Relaxed structures: MgS/Zn0.375Cd0.625S on GaAs(001)

Each layer is strained to the substrate's lattice, and an alloy is one quasirandom cell.

A superlattice of the two layers (Cd15Mg24S48Zn9), relaxed in r2SCAN:
96
Lattice="7.9917 0 0 0 7.9917 0 0 0 34.041" pbc="T T T"
Mg 3.996 3.923 0.71
Mg 0 0.049 0.776
Mg 3.996 0.045 0.753
Mg 0 3.93 0.759
S 2.01 3.953 2.142
S 5.981 3.953 2.142
S 2.004 0.025 2.163
S 5.988 0.025 2.163
Mg 2.002 5.98 3.52
Mg 5.99 5.98 3.52
Mg 2.002 1.995 3.589
Mg 5.99 1.995 3.589
S 0 5.987 4.933
S 3.996 5.987 4.939
S 0 1.994 4.98
S 3.996 1.993 4.987
Mg 0 4.003 6.361
Mg 3.996 4.003 6.362
Mg 0 7.974 6.362
Mg 3.996 7.974 6.362
S 1.999 3.996 7.763
S 5.993 3.996 7.763
S 2 7.986 7.768
S 5.992 7.986 7.768
Mg 2.004 1.999 9.169
Mg 5.988 1.999 9.169
Mg 2.004 5.988 9.167
Mg 5.988 5.988 9.167
S 0 2.004 10.568
S 3.996 2.011 10.59
S 0 5.989 10.553
S 3.996 5.982 10.576
Mg 0 7.984 11.949
Mg 0 4.006 11.968
Mg 3.996 4.006 12.013
Mg 3.996 7.984 11.967
S 1.974 4.021 13.403
S 6.018 4.021 13.403
S 1.99 7.974 13.355
S 6.002 7.974 13.355
Mg 1.975 1.982 14.743
Mg 6.017 1.982 14.743
Mg 1.973 6.021 14.82
Mg 6.019 6.021 14.82
S 3.996 2.001 16.067
S 0 1.901 16.169
S 3.996 5.995 16.176
S 0 6.117 16.281
Zn 0 0.07 17.625
Cd 0 3.964 17.64
Cd 3.996 0.051 17.669
Cd 3.996 3.949 17.664
S 1.866 0.133 19.047
S 6.126 0.133 19.047
S 1.992 3.879 19.194
S 5.999 3.879 19.194
Zn 1.957 1.961 20.523
Zn 6.035 1.961 20.523
Cd 1.949 6.047 20.486
Cd 6.043 6.047 20.486
S 3.996 1.866 21.749
S 0 1.995 21.883
S 3.996 6.105 21.938
S 0 5.991 22.071
Zn 0 0.038 23.231
Zn 3.995 0.036 23.222
Cd 3.996 3.935 23.237
Zn 0 3.954 23.244
S 1.997 0.02 24.487
S 5.993 0.02 24.487
S 1.873 3.993 24.628
S 6.118 3.993 24.628
Cd 1.945 1.954 26.105
Cd 6.046 1.954 26.105
Cd 1.948 6.053 26.109
Cd 6.043 6.053 26.109
S 3.996 1.994 27.551
S 3.996 6 27.604
S 0 1.867 27.709
S 0 6.136 27.759
Cd 3.996 0.031 29.13
Cd 0 3.977 29.103
Cd 3.996 3.966 29.11
Zn 0 0.039 29.157
S 1.891 0.108 30.548
S 6.1 0.108 30.548
S 1.998 3.884 30.646
S 5.994 3.884 30.646
Zn 1.973 1.97 31.985
Zn 6.018 1.971 31.985
Cd 1.977 6.02 31.991
Cd 6.015 6.02 31.991
S 0 1.982 33.307
S 3.996 1.959 33.257
S 0 5.993 33.544
S 3.996 5.999 33.496
